Cs3In3Sb2 (R-3m)

This crystal was modelled from Cs3Ag3P2 (R-3m; itself a constructed crystal) by replacing Ag by In, then replacing P by Sb.

How was it computed?
VASP relaxed the cell in r2SCAN, with PBE PAW potentials (In_d, Sb, Cs_sv), a 450 eV cutoff, Gaussian smearing of 0.1 eV. That geometry also served for the hybrid HSE06 (VASP). A copy was also relaxed with PBEsol (VASP) and the machine-learned potential PET-MAD-S 1.6.

Computing times, on virtual CPUs of a shared Intel Xeon server
Method | k-points | One run
r2SCAN (VASP) | 7×7×7 | not given
r2SCAN (GPAW) | 7×7×7 | 12 min on 8 CPUs
PBEsol (VASP) | 7×7×7 | not given
SCAN+rVV10 (VASP) | 7×7×7 | not given
HSE06 (VASP) | 6×6×6 | not given
PET-MAD-S 1.6 | n/a | under 1 s on 1 CPU
One run is the wall time to compute the 8-atom cell from scratch, at fixed geometry with those k-points, plus any analysis of its bands, orbitals and charges, which differs between methods. HSE06 (VASP) takes its exact exchange from every second k-point along each axis.

A machine-learned potential finds that this structure, once disturbed, distorts and gains at least 159 meV per atom. HSE06 tends to make a metal's bands too wide and its moments too large, so a GGA is often nearer to measurement. The density of states is a broadened average over interpolated bands, and can be 20% or more from the value at the Fermi level itself. The k-mesh alone can make changes of about 3% in the density of states, so its trend here is hardly resolved. A review of the runs doubts the density of states, as the average over energy may be far from the value at the Fermi level itself, and can even change the other way.

Where are the atoms?
Trigonal, R-3m (No. 166, hexagonal axes), with a = 6.363 Å, c = 26.784 Å
Sb 6c (0, 0, 0.2638)
In 9d (0, 1/2, 1/2)
Cs 3a (0, 0, 0), 6c (0, 0, 0.4091)

What does the calculation predict?
Formation energy (eV/atom): r2SCAN gives −0.238, PBEsol gives −0.153, PET-MAD-S 1.6 gives −0.287
Volume per atom (Å³): r2SCAN gives 39.13, PBEsol gives 36.86, PET-MAD-S 1.6 gives 39.00
Density of states at E_F (states/eV per atom): r2SCAN gives 1.12, HSE06 gives 0.92, PBEsol gives 1.06

It has no band gap in r2SCAN, and the states at the Fermi level are mainly Sb p. It has none in HSE06 either.

What is known of its stability?
At 0 K, PET-MAD-S 1.6 finds almost no stiffness against one strain.